Relaxed structures: I41/amd Sn(101) on Pnnm PtGe2(110)

4 cells of Sn(101) on 3 of PtGe2(110), with [1-1-1] along [001]; the film is strained by +0.5% and −4.3% in the plane and +2.5% along its normal. The learned potential PET-MAD placed the film on the substrate, for up to three pairs of terminations. DFT then relaxed up to 6 Å on each side of the interface, with the rest of the substrate held and the rest of the film rigid, and the same atoms of each slab alone.

The interface (Ge36Pt18Sn40), relaxed in r2SCAN+rVV10:
94
Lattice="-8.8156 0 0 -2.9385 -8.4735 0 0 0 40.32" pbc="T T F"
Ge -8.814 -3.143 7.434
Ge -5.875 -3.143 7.434
Ge -2.937 -3.143 7.434
Ge -10.284 -7.282 8.174
Ge -7.345 -7.282 8.174
Ge -4.407 -7.282 8.174
Pt -10.283 -4.918 8.854
Pt -7.345 -4.918 8.854
Pt -4.406 -4.918 8.854
Pt -8.817 -0.744 8.855
Pt -5.878 -0.744 8.855
Pt -2.939 -0.744 8.855
Ge -7.347 -2.563 9.806
Ge -4.409 -2.563 9.806
Ge -1.47 -2.563 9.806
Ge -8.815 -5.615 10.776
Ge -5.877 -5.615 10.776
Ge -2.938 -5.615 10.776
Ge -8.814 -8.073 11.101
Ge -5.876 -8.073 11.101
Ge -2.937 -8.073 11.101
Ge -7.346 -2.677 12.273
Ge -4.407 -2.677 12.273
Ge -1.469 -2.677 12.273
Pt -8.816 -4.56 13.059
Pt -5.877 -4.56 13.059
Pt -2.938 -4.56 13.059
Pt -7.346 -0.323 13.059
Pt -4.408 -0.323 13.059
Pt -1.469 -0.323 13.059
Ge -10.286 -6.444 13.891
Ge -7.338 -6.446 13.88
Ge -4.398 -6.446 13.952
Ge -8.819 -1.015 15.007
Ge -5.871 -0.998 15.023
Ge -2.934 -1.026 14.991
Ge -8.828 -3.498 15.314
Ge -5.855 -3.49 15.337
Ge -2.94 -3.498 15.327
Ge -7.286 -6.544 16.328
Ge -10.34 -6.551 16.353
Ge -4.391 -6.574 16.437
Pt -5.908 -8.438 17.241
Pt -8.806 -8.324 17.244
Pt -7.356 -4.202 17.216
Pt -11.705 -8.443 17.305
Pt -4.384 -4.212 17.273
Pt -1.475 -4.215 17.261
Ge -1.47 -1.846 18.046
Ge -7.301 -1.861 18.075
Ge -4.389 -1.833 18.186
Ge -8.81 -5.728 18.785
Ge -5.898 -4.951 19.13
Ge -2.925 -4.881 19.249
Sn -6.561 -7.514 19.75
Sn -11.152 -7.476 19.802
Sn -2.824 -2.421 20.569
Sn -7.255 -2.452 20.716
Sn -9.361 -4.457 21.378
Sn -8.781 -8.368 21.531
Sn -4.342 -8.429 21.667
Sn -5.12 -4.311 21.696
Sn -4.021 -1.609 23.316
Sn -7.645 -5.763 23.412
Sn -3.167 -5.847 23.419
Sn -8.485 -1.626 23.443
Sn -9.882 -7.657 24.379
Sn -5.525 -7.568 24.393
Sn -1.85 -3.319 24.444
Sn -6.215 -3.272 24.48
Sn -8.783 -4.882 26.242
Sn -4.375 -4.882 26.242
Sn -5.109 -0.646 26.242
Sn -0.702 -0.646 26.242
Sn -10.998 -6.673 27.186
Sn -6.59 -6.673 27.186
Sn -7.324 -2.437 27.186
Sn -2.917 -2.437 27.186
Sn -9.24 -8.185 29.061
Sn -4.832 -8.185 29.061
Sn -9.975 -3.948 29.061
Sn -5.567 -3.948 29.061
Sn -7.79 -5.739 30.12
Sn -3.382 -5.739 30.12
Sn -8.525 -1.502 30.12
Sn -4.117 -1.502 30.12
Sn -10.281 -7.348 31.891
Sn -5.873 -7.348 31.891
Sn -6.608 -3.111 31.891
Sn -2.2 -3.111 31.891
Sn -8.849 -4.877 32.883
Sn -4.441 -4.877 32.883
Sn -5.176 -0.64 32.883
Sn -0.768 -0.64 32.883

The strained slab of I41/amd Sn(101) alone (Sn40), relaxed in r2SCAN+rVV10:
40
Lattice="-8.8156 0 0 -2.9385 -8.4735 0 0 0 25.6" pbc="T T F"
Sn -10.988 -6.697 6.637
Sn -6.58 -6.697 6.637
Sn -7.314 -2.461 6.636
Sn -2.906 -2.461 6.636
Sn -8.832 -8.446 7.591
Sn -4.424 -8.447 7.591
Sn -9.564 -4.209 7.591
Sn -5.157 -4.21 7.591
Sn -7.654 -5.793 9.431
Sn -3.246 -5.792 9.43
Sn -8.388 -1.556 9.429
Sn -3.981 -1.556 9.43
Sn -9.884 -7.588 10.452
Sn -5.476 -7.588 10.451
Sn -6.211 -3.351 10.451
Sn -1.803 -3.35 10.452
Sn -8.821 -4.863 12.329
Sn -4.413 -4.863 12.329
Sn -5.148 -0.626 12.329
Sn -0.74 -0.626 12.329
Sn -11.036 -6.654 13.274
Sn -6.628 -6.654 13.274
Sn -7.363 -2.417 13.274
Sn -2.955 -2.417 13.274
Sn -9.278 -8.165 15.149
Sn -4.871 -8.165 15.149
Sn -10.013 -3.928 15.149
Sn -5.605 -3.928 15.149
Sn -7.828 -5.719 16.207
Sn -3.421 -5.719 16.207
Sn -8.563 -1.483 16.207
Sn -4.155 -1.483 16.207
Sn -10.319 -7.328 17.979
Sn -5.911 -7.328 17.979
Sn -6.646 -3.092 17.979
Sn -2.238 -3.092 17.979
Sn -8.887 -4.857 18.971
Sn -4.479 -4.857 18.971
Sn -5.214 -0.62 18.971
Sn -0.806 -0.62 18.971
